Relaxed structures from a DFT study of W at the coincidence interface of Rh(111) with N-terminated TiN(111)

They can include metastable forms and reference structures, such as a clean host or a free molecule. Learned potentials proposed many of the starting structures, and made any amorphous part.

A slab (N52Rh96Ti39W), relaxed in r2SCAN with the first 42 atoms held:
188
Lattice="10.7495 0 0 -5.3747 9.3093 0 0 0 32.72" pbc="T T F"
Ti 4.55 0.288 12.48
Ti 7.422 0.958 12.477
Ti -0.469 1.658 12.48
Ti 2.421 2.4 12.529
Ti 5.373 3.112 12.477
Ti 8.263 3.81 12.477
Ti 0.378 4.551 12.488
Ti 3.299 5.223 12.488
Ti 6.228 5.936 12.48
Ti -1.627 6.724 12.529
Ti 1.257 7.416 12.488
Ti 4.141 8.067 12.529
Ti -3.73 8.833 12.622
N 0.759 2.892 13.415
N 3.698 3.566 13.418
N -1.256 5.034 13.418
N 1.645 5.73 13.367
N 4.545 6.382 13.415
N -0.37 7.916 13.415
N 2.493 8.59 13.418
N 2.907 0.768 13.537
N 5.789 1.435 13.547
N 8.667 2.158 13.547
N 6.601 4.289 13.547
N -3.284 7.118 13.537
N 5.31 9.304 13.537
Rh 4.339 1.011 15.246
Rh 9.76 1.114 15.246
Rh 6.96 5.757 15.246
Rh 1.761 1.071 15.317
Rh 6.95 1.084 15.296
Rh 8.39 3.339 15.296
Rh 0.394 3.373 15.324
Rh 3.078 3.438 15.32
Rh 5.717 3.459 15.296
Rh -1.057 5.635 15.32
Rh 1.645 5.73 15.347
Rh 4.311 5.826 15.324
Rh -2.448 7.959 15.317
Rh 0.228 7.992 15.324
Rh 2.913 8.118 15.32
Rh 5.621 8.16 15.317
W 6.2 5.975 5.51
N 6.594 4.358 6.3
N 4.606 6.433 6.311
N -3.358 7.126 6.313
N 2.881 0.691 6.497
N 5.787 1.448 6.483
N 8.657 2.164 6.484
N 0.819 2.863 6.478
N 3.735 3.598 6.537
N -1.278 5.029 6.537
N 1.671 5.743 6.484
N -0.442 7.881 6.485
N 2.487 8.578 6.485
N 5.375 9.28 6.548
Ti 9.064 0.498 7.276
Ti 1.247 1.214 7.293
Ti 4.129 1.875 7.279
Ti 7.016 2.623 7.307
Ti -0.827 3.329 7.274
Ti 2.038 4.061 7.275
Ti 0.017 6.225 7.27
Ti 2.884 6.929 7.307
Ti -2.064 8.355 7.322
Ti 0.824 9.072 7.257
Ti 4.854 4.676 7.537
Ti -2.776 5.459 7.55
Ti 5.752 7.777 7.559
N 7.44 0.949 8.747
N 4.534 0.247 8.761
N -0.425 1.682 8.789
N 2.459 2.374 8.789
N 5.376 3.1 8.755
N 8.251 3.819 8.756
N 0.423 4.532 8.778
N 3.307 5.263 8.76
N 6.2 5.974 8.819
N -1.663 6.7 8.767
N 1.226 7.4 8.751
N 4.128 8.111 8.772
N -3.724 8.825 8.784
Ti 5.761 1.446 9.915
Ti 8.666 2.202 9.921
Ti 0.808 2.868 9.934
Ti 1.681 5.711 9.909
Ti -0.409 7.853 9.914
Ti 2.513 8.631 9.917
Ti 10.741 0.008 9.987
Ti 2.85 0.694 9.962
Ti 3.712 3.55 9.95
Ti 6.599 4.31 9.989
Ti -1.258 5.024 9.959
Ti 4.57 6.431 9.995
Ti -3.326 7.153 10.025
N 2.046 4.054 11.13
N 0.006 6.22 11.125
N 2.886 6.929 11.116
N 0.819 9.082 11.124
N 9.071 0.492 11.159
N 1.233 1.194 11.191
N 4.13 1.897 11.162
N 7.018 2.62 11.155
N -0.836 3.331 11.152
N 4.952 4.765 11.162
N -2.891 5.483 11.179
N 5.784 7.655 11.202
N -2.075 8.36 11.179
Rh 0.304 0.335 17.485
Rh 3.02 0.28 17.484
Rh 5.674 0.287 17.487
Rh 8.348 0.324 17.488
Rh -1.03 2.631 17.486
Rh 1.682 2.632 17.503
Rh 4.361 2.63 17.487
Rh 7.019 2.628 17.511
Rh -2.398 4.929 17.487
Rh 0.308 4.948 17.508
Rh 2.991 4.964 17.508
Rh 5.665 4.964 17.487
Rh -1.057 7.247 17.504
Rh -3.761 7.266 17.485
Rh 1.636 7.282 17.507
Rh 4.31 7.312 17.503
Rh 0.303 1.847 19.678
Rh 2.99 1.847 19.687
Rh 5.675 1.852 19.679
Rh 8.364 1.852 19.68
Rh -1.045 4.178 19.683
Rh 1.646 4.175 19.694
Rh 4.335 4.178 19.683
Rh 7.019 4.18 19.679
Rh -2.391 6.507 19.688
Rh 0.297 6.508 19.694
Rh 2.992 6.51 19.694
Rh 5.679 6.51 19.677
Rh -3.73 8.834 19.68
Rh -1.048 8.835 19.678
Rh 1.645 8.836 19.683
Rh 4.335 8.837 19.688
Rh 1.646 1.078 21.891
Rh 4.336 1.075 21.888
Rh 7.023 1.078 21.892
Rh 9.709 1.08 21.889
Rh 0.301 3.407 21.887
Rh 2.991 3.403 21.89
Rh 5.677 3.402 21.891
Rh 8.362 3.405 21.891
Rh -1.043 5.731 21.89
Rh 1.646 5.732 21.891
Rh 4.332 5.729 21.887
Rh 7.018 5.73 21.888
Rh -2.384 8.058 21.891
Rh 0.306 8.059 21.887
Rh 2.99 8.061 21.891
Rh 5.676 8.059 21.89
Rh 0.302 0.303 24.069
Rh 2.989 0.3 24.068
Rh 5.677 0.3 24.069
Rh 8.366 0.302 24.07
Rh -1.042 2.631 24.068
Rh 1.644 2.628 24.067
Rh 4.331 2.626 24.069
Rh 7.019 2.629 24.07
Rh -2.389 4.958 24.069
Rh 0.299 4.957 24.073
Rh 2.988 4.954 24.073
Rh 5.674 4.956 24.068
Rh -3.732 7.284 24.068
Rh -1.043 7.285 24.068
Rh 1.646 7.284 24.073
Rh 4.333 7.283 24.068
Rh 0.304 1.854 26.221
Rh 2.993 1.853 26.222
Rh 5.68 1.854 26.223
Rh 8.365 1.854 26.223
Rh -1.04 4.18 26.223
Rh 1.648 4.18 26.222
Rh 4.336 4.18 26.223
Rh 7.023 4.18 26.223
Rh -2.384 6.507 26.222
Rh 0.304 6.508 26.222
Rh 2.993 6.508 26.222
Rh 5.679 6.508 26.222
Rh -3.727 8.835 26.221
Rh -1.039 8.836 26.222
Rh 1.648 8.837 26.224
Rh 4.335 8.837 26.222

A slab (N52Rh96Ti39W), relaxed in r2SCAN with the first 42 atoms held:
188
Lattice="10.7495 0 0 -5.3747 9.3093 0 0 0 32.72" pbc="T T F"
Ti 4.55 0.288 12.48
Ti 7.422 0.958 12.477
Ti -0.469 1.658 12.48
Ti 2.421 2.4 12.529
Ti 5.373 3.112 12.477
Ti 8.263 3.81 12.477
Ti 0.378 4.551 12.488
Ti 3.299 5.223 12.488
Ti 6.228 5.936 12.48
Ti -1.627 6.724 12.529
Ti 1.257 7.416 12.488
Ti 4.141 8.067 12.529
Ti -3.73 8.833 12.622
N 0.759 2.892 13.415
N 3.698 3.566 13.418
N -1.256 5.034 13.418
N 1.645 5.73 13.367
N 4.545 6.382 13.415
N -0.37 7.916 13.415
N 2.493 8.59 13.418
N 2.907 0.768 13.537
N 5.789 1.435 13.547
N 8.667 2.158 13.547
N 6.601 4.289 13.547
N -3.284 7.118 13.537
N 5.31 9.304 13.537
Rh 4.339 1.011 15.246
Rh 9.76 1.114 15.246
Rh 6.96 5.757 15.246
Rh 1.761 1.071 15.317
Rh 6.95 1.084 15.296
Rh 8.39 3.339 15.296
Rh 0.394 3.373 15.324
Rh 3.078 3.438 15.32
Rh 5.717 3.459 15.296
Rh -1.057 5.635 15.32
Rh 1.645 5.73 15.347
Rh 4.311 5.826 15.324
Rh -2.448 7.959 15.317
Rh 0.228 7.992 15.324
Rh 2.913 8.118 15.32
Rh 5.621 8.16 15.317
W 7.02 2.627 5.475
N 5.817 1.476 6.277
N 8.618 2.161 6.277
N 6.624 4.244 6.277
N 10.724 0 6.505
N 2.893 0.732 6.505
N 0.792 2.866 6.492
N 3.724 3.576 6.499
N -1.26 5.006 6.499
N 1.645 5.73 6.477
N 4.552 6.424 6.492
N -3.307 7.148 6.505
N -0.409 7.901 6.492
N 2.47 8.608 6.499
Ti 9.112 0.425 7.324
Ti 1.226 1.197 7.305
Ti 4.066 1.916 7.325
Ti -0.796 3.376 7.313
Ti 2.048 4.067 7.283
Ti 4.904 4.794 7.313
Ti -2.869 5.54 7.325
Ti 0.004 6.212 7.283
Ti 2.883 6.91 7.283
Ti 5.78 7.634 7.305
Ti -2.072 8.36 7.305
Ti 0.826 9.021 7.313
Ti 7.02 2.627 7.827
N 0.409 4.526 8.742
N 3.305 5.262 8.742
N 1.22 7.402 8.741
N 4.548 0.254 8.76
N 7.436 0.942 8.793
N -0.439 1.673 8.761
N 2.471 2.379 8.754
N 5.352 3.109 8.793
N 8.271 3.83 8.793
N 6.2 5.954 8.76
N -1.67 6.69 8.754
N 4.134 8.121 8.755
N -3.73 8.833 8.79
Ti 0.838 2.857 9.934
Ti 3.758 3.554 9.949
Ti -1.297 4.988 9.949
Ti 1.644 5.73 9.907
Ti 4.536 6.467 9.934
Ti -0.439 7.866 9.934
Ti 2.473 8.649 9.949
Ti 2.875 0.705 9.976
Ti 5.76 1.409 9.991
Ti 8.704 2.145 9.991
Ti 6.595 4.327 9.991
Ti -3.322 7.178 9.975
Ti -5.368 9.307 9.975
N 2.046 4.061 11.109
N -0.001 6.217 11.11
N 2.889 6.912 11.11
N 9.09 0.467 11.175
N 1.238 1.187 11.18
N 4.115 1.914 11.175
N 7.02 2.627 11.18
N -0.825 3.343 11.156
N 4.947 4.786 11.156
N -2.895 5.5 11.174
N 5.783 7.649 11.18
N -2.086 8.354 11.18
N 0.812 9.062 11.156
Rh 0.306 0.337 17.484
Rh 3.021 0.282 17.484
Rh 5.677 0.289 17.487
Rh 8.35 0.325 17.488
Rh -1.028 2.634 17.487
Rh 1.684 2.633 17.504
Rh 4.362 2.631 17.488
Rh 7.022 2.628 17.51
Rh -2.396 4.93 17.487
Rh 0.31 4.949 17.508
Rh 2.994 4.965 17.508
Rh 5.668 4.965 17.487
Rh -1.054 7.249 17.503
Rh -3.759 7.267 17.483
Rh 1.638 7.282 17.508
Rh 4.312 7.314 17.503
Rh 0.306 1.849 19.677
Rh 2.994 1.849 19.688
Rh 5.679 1.853 19.679
Rh 8.367 1.854 19.679
Rh -1.042 4.18 19.683
Rh 1.649 4.177 19.694
Rh 4.338 4.18 19.683
Rh 7.023 4.182 19.678
Rh -2.387 6.509 19.687
Rh 0.301 6.51 19.694
Rh 2.995 6.512 19.694
Rh 5.683 6.512 19.677
Rh -3.726 8.835 19.679
Rh -1.044 8.837 19.677
Rh 1.648 8.839 19.683
Rh 4.339 8.839 19.688
Rh 1.651 1.08 21.89
Rh 4.34 1.077 21.888
Rh 7.027 1.081 21.891
Rh 9.713 1.083 21.888
Rh 0.305 3.41 21.887
Rh 2.995 3.405 21.89
Rh 5.682 3.404 21.891
Rh 8.367 3.407 21.891
Rh -1.038 5.734 21.89
Rh 1.651 5.734 21.89
Rh 4.336 5.731 21.887
Rh 7.022 5.733 21.888
Rh -2.38 8.061 21.89
Rh 0.31 8.061 21.887
Rh 2.994 8.063 21.891
Rh 5.68 8.061 21.89
Rh 0.307 0.305 24.068
Rh 2.994 0.303 24.068
Rh 5.682 0.303 24.068
Rh 8.371 0.305 24.069
Rh -1.038 2.633 24.068
Rh 1.648 2.631 24.067
Rh 4.336 2.628 24.069
Rh 7.024 2.631 24.07
Rh -2.384 4.961 24.069
Rh 0.304 4.96 24.072
Rh 2.993 4.957 24.072
Rh 5.679 4.958 24.068
Rh -3.727 7.287 24.068
Rh -1.038 7.287 24.067
Rh 1.651 7.287 24.072
Rh 4.338 7.286 24.067
Rh 0.309 1.856 26.221
Rh 2.998 1.855 26.221
Rh 5.685 1.857 26.223
Rh 8.37 1.857 26.223
Rh -1.035 4.183 26.223
Rh 1.653 4.182 26.221
Rh 4.341 4.183 26.223
Rh 7.028 4.182 26.223
Rh -2.379 6.51 26.221
Rh 0.309 6.511 26.221
Rh 2.998 6.511 26.221
Rh 5.684 6.51 26.221
Rh -3.722 8.838 26.221
Rh -1.034 8.838 26.221
Rh 1.653 8.839 26.223
Rh 4.34 8.839 26.221

A slab (N52Rh96Ti39W, net moment 4.1 μB), relaxed in r2SCAN with the first 42 atoms held:
188
Lattice="10.7495 0 0 -5.3747 9.3093 0 0 0 32.72" pbc="T T F"
Ti 4.55 0.288 12.48
Ti 7.422 0.958 12.477
Ti -0.469 1.658 12.48
Ti 2.421 2.4 12.529
Ti 5.373 3.112 12.477
Ti 8.263 3.81 12.477
Ti 0.378 4.551 12.488
Ti 3.299 5.223 12.488
Ti 6.228 5.936 12.48
Ti -1.627 6.724 12.529
Ti 1.257 7.416 12.488
Ti 4.141 8.067 12.529
Ti -3.73 8.833 12.622
N 0.759 2.892 13.415
N 3.698 3.566 13.418
N -1.256 5.034 13.418
N 1.645 5.73 13.367
N 4.545 6.382 13.415
N -0.37 7.916 13.415
N 2.493 8.59 13.418
N 2.907 0.768 13.537
N 5.789 1.435 13.547
N 8.667 2.158 13.547
N 6.601 4.289 13.547
N -3.284 7.118 13.537
N 5.31 9.304 13.537
Rh 4.339 1.011 15.246
Rh 9.76 1.114 15.246
Rh 6.96 5.757 15.246
Rh 1.761 1.071 15.317
Rh 6.95 1.084 15.296
Rh 8.39 3.339 15.296
Rh 0.394 3.373 15.324
Rh 3.078 3.438 15.32
Rh 5.717 3.459 15.296
Rh -1.057 5.635 15.32
Rh 1.645 5.73 15.347
Rh 4.311 5.826 15.324
Rh -2.448 7.959 15.317
Rh 0.228 7.992 15.324
Rh 2.913 8.118 15.32
Rh 5.621 8.16 15.317
W 6.198 5.977 5.482
N 6.587 4.388 6.317
N 4.63 6.427 6.327
N -3.378 7.108 6.331
N 2.883 0.689 6.495
N 5.79 1.451 6.478
N 8.654 2.164 6.481
N 0.819 2.863 6.476
N 3.732 3.597 6.537
N -1.275 5.027 6.537
N 1.671 5.745 6.481
N -0.446 7.883 6.481
N 2.487 8.575 6.48
N 5.376 9.283 6.548
Ti 9.065 0.497 7.275
Ti 1.247 1.216 7.294
Ti 4.129 1.875 7.279
Ti 7.021 2.604 7.318
Ti -0.825 3.327 7.276
Ti 2.035 4.06 7.276
Ti 0.016 6.226 7.27
Ti 2.867 6.934 7.316
Ti -2.05 8.367 7.331
Ti 0.824 9.073 7.255
Ti 4.846 4.669 7.545
Ti -2.763 5.455 7.559
Ti 5.75 7.788 7.568
N 4.532 0.245 8.75
N 7.438 0.953 8.734
N 1.229 7.4 8.74
N -0.426 1.683 8.787
N 2.458 2.373 8.787
N 5.375 3.101 8.75
N 8.25 3.82 8.752
N 0.423 4.532 8.775
N 3.308 5.265 8.756
N 6.2 5.975 8.822
N -1.664 6.701 8.762
N 4.128 8.111 8.767
N -3.723 8.825 8.781
Ti 5.754 1.446 9.916
Ti 8.666 2.206 9.923
Ti 0.808 2.869 9.934
Ti 1.685 5.709 9.911
Ti -0.405 7.848 9.915
Ti 2.514 8.638 9.917
Ti 10.739 0.012 9.992
Ti 2.846 0.692 9.965
Ti 3.71 3.546 9.955
Ti 6.598 4.311 9.99
Ti -1.254 5.022 9.964
Ti 4.57 6.431 9.997
Ti -3.327 7.152 10.026
N 2.044 4.054 11.131
N 0.007 6.221 11.127
N 2.886 6.931 11.114
N 0.819 9.083 11.124
N 9.07 0.492 11.161
N 1.233 1.195 11.193
N 4.13 1.896 11.164
N 7.017 2.619 11.153
N -0.836 3.329 11.154
N 4.951 4.765 11.163
N -2.891 5.483 11.179
N 5.784 7.656 11.203
N -2.074 8.359 11.178
Rh 0.303 0.341 17.484
Rh 3.019 0.286 17.483
Rh 5.673 0.293 17.487
Rh 8.346 0.329 17.488
Rh -1.031 2.636 17.486
Rh 1.681 2.637 17.503
Rh 4.36 2.635 17.488
Rh 7.018 2.634 17.511
Rh -2.399 4.934 17.487
Rh 0.307 4.953 17.508
Rh 2.99 4.969 17.508
Rh 5.664 4.969 17.487
Rh -3.762 7.271 17.485
Rh -1.058 7.253 17.504
Rh 1.635 7.287 17.507
Rh 4.309 7.317 17.503
Rh 0.301 1.856 19.677
Rh 2.988 1.856 19.687
Rh 5.673 1.861 19.679
Rh 8.362 1.861 19.679
Rh -1.047 4.187 19.682
Rh 1.644 4.184 19.694
Rh 4.333 4.187 19.683
Rh 7.017 4.189 19.679
Rh -2.393 6.516 19.688
Rh 0.295 6.517 19.694
Rh 2.99 6.519 19.694
Rh 5.677 6.519 19.677
Rh -3.732 8.843 19.679
Rh -1.05 8.844 19.678
Rh 1.642 8.845 19.683
Rh 4.333 8.846 19.688
Rh 1.643 1.09 21.89
Rh 4.333 1.086 21.887
Rh 7.02 1.09 21.891
Rh 9.706 1.092 21.888
Rh 0.298 3.419 21.886
Rh 2.988 3.415 21.89
Rh 5.675 3.414 21.891
Rh 8.36 3.416 21.891
Rh -1.045 5.743 21.89
Rh 1.643 5.743 21.89
Rh 4.329 5.74 21.887
Rh 7.015 5.742 21.887
Rh -2.387 8.07 21.89
Rh 0.303 8.071 21.887
Rh 2.987 8.073 21.89
Rh 5.673 8.071 21.89
Rh 0.299 0.316 24.069
Rh 2.985 0.314 24.068
Rh 5.673 0.314 24.069
Rh 8.363 0.316 24.07
Rh -1.046 2.644 24.068
Rh 1.64 2.642 24.067
Rh 4.328 2.639 24.069
Rh 7.016 2.643 24.07
Rh -2.392 4.972 24.069
Rh 0.296 4.971 24.072
Rh 2.984 4.968 24.072
Rh 5.67 4.97 24.068
Rh -3.735 7.298 24.068
Rh -1.046 7.298 24.068
Rh 1.643 7.298 24.073
Rh 4.329 7.297 24.068
Rh 0.3 1.868 26.222
Rh 2.989 1.867 26.222
Rh 5.676 1.868 26.223
Rh 8.361 1.868 26.223
Rh -1.044 4.194 26.223
Rh 1.645 4.194 26.222
Rh 4.332 4.195 26.223
Rh 7.019 4.194 26.223
Rh -2.388 6.521 26.222
Rh 0.3 6.523 26.222
Rh 2.989 6.523 26.222
Rh 5.675 6.522 26.222
Rh -3.731 8.85 26.222
Rh -1.043 8.85 26.222
Rh 1.644 8.851 26.224
Rh 4.331 8.851 26.222
